Relaxed structures: amorphous Ta41Si36Hf23 oxide

A learned potential made each cell by melting and quenching, and DFT then relaxed it at 0 K.

A cell of the glass, with its volume free (Hf7O66Si11Ta12), relaxed in r2SCAN+rVV10:
96
Lattice="10.9968 0 0 0 10.9968 0 0 0 10.9968" pbc="T T T"
O 3.327 3.294 0.172
O 5.685 5.448 0.314
Si 8.265 3.402 0.426
O 1.15 4.335 0.515
O 7.131 7.643 0.635
Si 5.632 6.984 0.733
O 9.082 4.784 0.844
O 9.164 2.13 0.871
Si 10.695 9.864 0.99
O 3.381 0.07 1.073
O 0.309 6.75 1.077
O 6.838 3.236 1.248
O 1.2 9.283 1.157
Ta 7.602 9.363 1.285
O 9.504 8.849 1.359
O 5.757 9.74 1.616
O 2.789 6.23 1.776
O 10.59 0.181 1.926
Hf 2.569 4.329 1.941
Si 9.931 1.614 2.19
O 4.584 3.882 2.18
Ta 1.637 7.697 2.205
O 5.329 7.001 2.348
Ta 4.279 10.568 2.606
O 5.473 1.137 2.679
O 10.985 2.732 2.662
O 3.277 8.761 2.682
O 7.958 10.049 3.054
Ta 5.858 2.88 3.158
O 8.873 1.474 3.415
O 1.615 4.289 3.685
O 0.83 7.635 3.836
Ta 4.578 7.659 3.948
O 3.14 0.241 4.07
Si 0.222 3.556 4.058
O 7.306 3.659 4.087
Si 8.273 0.174 4.183
O 5.154 9.503 4.278
O 9.955 4.506 4.473
O 3.135 6.69 4.589
O 4.712 2.9 4.652
O 6.934 0.632 4.94
O 5.752 7.039 5.241
O 0.28 2.489 5.271
O 9.336 10.609 5.297
Ta 8.424 4.083 5.607
Si 2.859 10.756 5.617
O 2.759 9.156 5.679
Hf 1.674 7.504 5.799
O 7.506 8.874 6.05
Si 4.149 3.17 6.132
Hf 5.968 10.318 6.102
O 1.52 0.413 6.274
O 2.619 2.754 6.299
O 0.115 8.747 6.283
O 4.154 4.785 6.404
O 7.236 5.275 6.372
O 4.152 0.178 6.544
Si 1.215 1.991 6.488
O 8.462 2.555 6.614
Ta 9.379 9.198 6.584
O 0.556 6.247 6.872
Hf 6.727 7.141 6.933
O 8.998 7.227 7.162
O 5.073 2.523 7.269
O 9.574 4.69 7.322
O 5.36 8.813 7.434
Si 10.179 6.156 7.681
O 3.09 7.199 7.725
O 6.512 0.271 7.798
O 0.515 2.347 7.907
Ta 3.875 5.436 8.121
O 9.093 9.712 8.34
Hf 9.387 2.899 8.444
O 5.449 6.642 8.476
Ta 5.029 1.103 8.569
O 2.364 4.663 8.852
Ta 4.162 8.465 8.947
O 3.052 1.451 9.026
O 9.243 1.116 9.148
O 4.926 4.242 9.218
O 10.305 6.366 9.31
O 2.412 9.091 9.374
O 4.516 10.363 9.431
Si 9.187 10.638 9.668
Hf 1.598 2.937 9.781
O 7.989 3.485 9.839
O 10.673 3.797 9.756
O 5.643 1.903 10.159
Hf 2.504 10.905 10.293
O 10.566 10.192 10.401
O 4.601 7.781 10.716
O 7.952 10.386 10.725
O 1.18 1.3 10.769
Ta 5.181 3.627 10.947
Ta 10.625 5.404 10.943

A cell of the glass, with its volume free (Hf7O71Si11Ta14), relaxed in r2SCAN+rVV10:
103
Lattice="11.5494 0 0 0 11.5494 0 0 0 11.5494" pbc="T T T"
O 10.739 1.783 0.061
Si 4.662 7.019 0.08
Hf 10.02 11.107 0.129
O 3.664 3.184 0.314
O 3.955 8.438 0.262
Ta 4.879 10.173 0.288
O 3.648 5.832 0.42
O 8.546 6.865 0.485
O 6.126 6.835 0.832
O 8.902 9.703 0.768
Ta 9.268 2.698 0.943
O 9.742 4.503 0.944
O 3.407 10.8 1.297
Ta 0.741 1.469 1.411
O 8.921 0.717 1.502
Hf 7.569 8.517 1.51
O 0.037 11.352 1.457
Ta 3.523 4.476 1.773
O 5.944 9.901 1.868
Hf 9.612 6.035 2.206
O 1.848 3.716 2.354
O 11.079 2.554 2.541
O 5.153 3.977 2.478
O 2.164 1.062 2.64
O 8.034 2.826 2.593
O 9.202 7.928 2.784
Si 2.762 11.119 2.77
O 3.241 5.932 3.119
O 11.146 5.378 3.232
O 1.503 10.207 3.197
O 7.989 5.515 3.252
Hf 8.325 0.908 3.386
O 6.72 7.968 3.433
O 8.057 10.301 3.511
Hf 6.598 3.842 3.846
O 1.234 7.815 3.836
Hf 5.848 10.423 3.844
O 3.931 10.86 3.839
O 6.451 0.728 3.903
Ta 0.471 3.791 3.87
Si 7.214 6.645 4.259
Si 0.8 9.314 4.306
O 10.738 9.375 4.414
Ta 8.921 8.998 4.618
Ta 2.374 6.6 4.678
O 9.72 1.084 4.777
O 6.173 5.571 4.841
O 1.71 4.838 4.903
O 1.164 2.29 4.966
O 5.216 2.929 5.029
O 7.803 2.889 5.299
O 10.566 3.701 5.27
O 8.333 7.28 5.282
O 3.817 7.573 5.472
O 5.814 9.41 5.526
O 1.268 9.764 5.783
Ta 9.41 2.465 6.032
O 8.622 9.945 6.226
O 1.199 6.993 6.308
Si 4.625 8.698 6.325
Si 1.723 2.082 6.44
O 2.188 0.55 6.598
Ta 4.869 2.623 6.785
O 3.64 9.872 6.845
Si 2.192 10.527 6.847
O 3.028 2.977 6.857
O 5.105 0.856 7.336
O 9.202 0.967 7.347
O 0.629 2.511 7.596
O 10.538 5.908 7.615
Si 0.588 6.355 7.621
O 5.271 8.047 7.657
O 8.993 3.616 7.804
O 5.928 3.664 7.89
O 1.445 5.044 7.999
Ta 8.789 10.865 8.03
O 10.306 9.602 8.072
O 1.587 10.316 8.358
O 6.918 10.398 8.503
Si 9.866 4.795 8.577
Si 0.939 3.687 8.714
O 0.658 7.431 8.88
O 6.944 1.454 9.149
Ta 0.241 9.251 9.093
Ta 6.107 8.719 9.212
Ta 5.427 0.407 9.291
Hf 7.404 3.409 9.3
O 7.668 7.635 9.261
O 11.051 4.043 9.396
O 8.696 5.251 9.607
O 3.959 1.586 9.666
O 4.662 10.088 9.701
O 2.049 3.329 9.783
O 9.263 11.249 9.796
O 5.327 7.011 10.095
O 6.467 4.673 10.542
Si 2.94 2.349 10.701
Ta 7.293 6.336 10.673
O 11.426 9.776 10.778
O 8.199 2.709 11.026
O 6.53 9.099 11.146
O 5.626 0.28 11.221
O 1.884 1.359 11.416

A cell of the glass, with its volume free (Hf7O66Si11Ta12), relaxed in r2SCAN+rVV10:
96
Lattice="11.1875 0 0 0 11.1875 0 0 0 11.1875" pbc="T T T"
O 6.169 2.261 0.012
Ta 8.104 10.031 0.115
O 0.069 4.809 0.165
Hf 0.336 9.335 0.322
Ta 11.091 1.754 0.387
Ta 7.711 6.299 0.382
O 2.111 8.423 0.703
O 4.841 8.393 0.734
O 6.407 10.808 0.742
O 7.432 4.45 0.775
O 1.628 2.699 1.031
O 0.153 0.09 1.174
Si 6.415 3.314 1.199
O 4.962 3.779 1.741
O 9.193 6.604 1.724
O 8.867 10.39 1.773
O 10.526 2.763 1.921
O 6.587 6.777 1.912
Hf 3.379 2.441 1.95
Ta 0.785 4.399 2.002
O 2.67 4.511 2.241
Si 5.443 7.854 2.162
O 0.578 6.267 2.31
O 10.808 8.717 2.345
O 4.312 0.668 2.538
O 7.13 2.535 2.451
Si 10.424 7.096 2.614
O 5.977 9.242 2.817
O 4.28 7.112 2.962
Ta 10.019 10.326 3.344
O 9.291 0.944 3.636
O 2.047 1.787 3.623
Hf 4.063 5.264 3.599
Ta 5.232 10.729 3.722
O 0.439 3.987 3.79
Hf 11.049 2.06 4.031
O 0.321 11.142 4.005
Ta 7.677 2.016 4.118
O 3.993 3.179 4.076
O 10.122 6.892 4.211
O 6.83 0.287 4.354
O 9.176 3.135 4.715
O 9.108 9.535 4.736
Si 3.157 2.003 4.792
O 2.669 5.828 4.806
O 4.394 9.47 4.834
O 5.506 5.377 5.078
O 4.305 0.859 5.194
O 6.658 2.848 5.393
Si 10.546 6.947 5.759
O 6.903 8.655 5.847
O 11.121 2.187 6.011
O 0.891 7.47 5.96
Si 2.321 6.652 6.126
Si 8.457 9.049 6.178
O 2.531 1.994 6.313
O 10.608 5.452 6.536
Ta 5.105 8.762 6.527
Ta 6.011 4.401 6.562
O 3.519 7.637 6.591
O 9.41 7.772 6.553
Hf 9.477 3.474 6.687
O 4.761 3.003 7.008
O 7.835 4.616 6.957
Ta 4.361 1.168 7.246
O 4.857 10.454 7.21
O 2.005 5.493 7.264
O 8.566 10.177 7.291
Hf 0.984 1.781 7.712
O 8.838 1.95 7.655
Si 0.524 5.182 7.793
O 11.139 0.225 7.998
O 5.244 5.446 7.996
O 0.109 3.635 8.089
O 5.764 7.977 8.17
O 2.865 0.871 8.471
Hf 9.253 0.287 8.658
O 5.566 1.273 8.661
O 0.21 6.099 9.034
Si 5.294 6.688 9.043
O 3.811 7.216 9.629
O 7.457 11.119 9.752
O 1.201 1.631 9.994
O 4.462 10.278 10.026
Si 2.52 0.639 10.092
O 9.076 5.883 10.269
O 6.244 6.302 10.279
O 9.841 10.069 10.349
O 1.953 10.304 10.348
O 9.717 1.589 10.376
Ta 5.671 0.574 10.472
Si 10.666 6.059 10.491
Ta 3.512 8.741 10.718
O 10.951 7.56 11.01
O 3.661 1.268 11.096
O 7.753 8.271 11.153

A cell of the glass, with its volume free (Hf7O71Si11Ta14), relaxed in r2SCAN+rVV10:
103
Lattice="11.4475 0 0 0 11.4475 0 0 0 11.4475" pbc="T T T"
O 10.144 7.174 0.027
O 11.294 1.156 0.134
O 10.195 9.82 0.053
O 3.304 10.434 0.195
Si 5.25 7.596 0.267
O 2.759 4.993 0.538
Si 3.376 0.54 0.604
O 5.525 6.063 0.763
Ta 6.86 4.737 1.009
Ta 3.536 3.473 1.135
O 8.522 0.466 1.3
O 8.091 5.977 1.446
O 5.391 8.652 1.545
O 4.704 0.437 1.556
O 2.057 0.625 1.584
Si 0.472 0.886 1.609
O 0.73 6.57 1.599
O 2.778 7.977 1.645
O 5.349 3.591 1.745
O 8.559 8.633 1.694
Ta 9.43 10.373 1.745
Hf 6.647 1.135 1.857
Hf 9.923 6.805 1.991
Hf 3.73 9.75 2.102
O 7.852 3.349 2.159
O 11.158 11.06 2.239
O 0.17 2.175 2.56
O 2.95 3.017 2.771
O 6.862 10.715 2.775
O 9.964 4.975 2.899
Ta 1.55 7.508 3.08
O 11.098 8.089 3.218
Hf 7.102 8.515 3.182
O 1.95 9.598 3.347
Si 8.852 3.915 3.391
O 5.875 7.046 3.602
O 5.853 1.57 3.673
O 9.299 10.067 3.728
O 4.442 10.505 3.849
O 8.729 7.495 3.926
O 9.559 2.642 4.145
O 4.241 5.061 4.139
O 1.2 5.883 4.083
O 3.253 7.503 4.083
Hf 4.573 3.106 4.225
O 1.193 0.52 4.413
Ta 11.395 1.984 4.444
Si 4.558 6.609 4.427
O 7.845 4.587 4.488
Ta 6.071 11.093 4.578
Si 1.505 10.383 4.732
Ta 9.983 8.695 4.844
O 6.782 9.417 4.972
O 7.682 0.704 5.242
O 0.223 9.561 5.264
O 3.422 2.105 5.396
O 0.477 3.491 5.489
O 10.424 0.854 5.684
O 10.662 6.945 5.719
O 5.783 3.507 5.773
Ta 0.452 5.618 5.787
Si 7.195 4.23 5.941
O 2.603 10.447 5.921
O 4.877 6.885 6.014
O 5.367 0.157 6.445
Ta 8.813 1.411 6.484
O 2.022 6.356 6.601
O 9.333 9.315 6.589
Hf 3.092 0.736 6.688
O 8.226 3.199 6.673
O 7.043 5.571 6.865
O 1.324 1.413 7.183
Si 5.796 6.515 7.275
O 0.001 4.848 7.532
O 8.148 0.167 7.825
Ta 0.604 3.052 7.792
O 2.51 3.745 7.909
O 10.274 2.208 7.961
O 6.325 7.853 8.018
Ta 2.87 5.545 8.083
Ta 5.814 0.432 8.263
O 4.741 5.77 8.304
Ta 9.483 9.926 8.329
O 4.059 0.884 8.507
O 6.576 2.095 8.861
O 10.503 8.592 9.147
O 5.72 10.209 9.124
O 10.603 11.314 9.064
Si 6.548 8.802 9.294
O 8.048 9.383 9.338
O 1.963 6.063 9.543
O 0.549 2.79 9.669
Ta 10.545 1.55 9.891
O 8.836 2.17 10.301
Si 7.243 2.511 10.285
O 7.135 4.1 10.694
O 6.416 8.038 10.682
Si 10.804 8.469 10.777
O 3.898 7.581 10.871
O 0.951 8.427 10.875
O 3.377 2.008 11.326
O 6.463 1.669 11.39
Hf 2.092 6.927 11.42
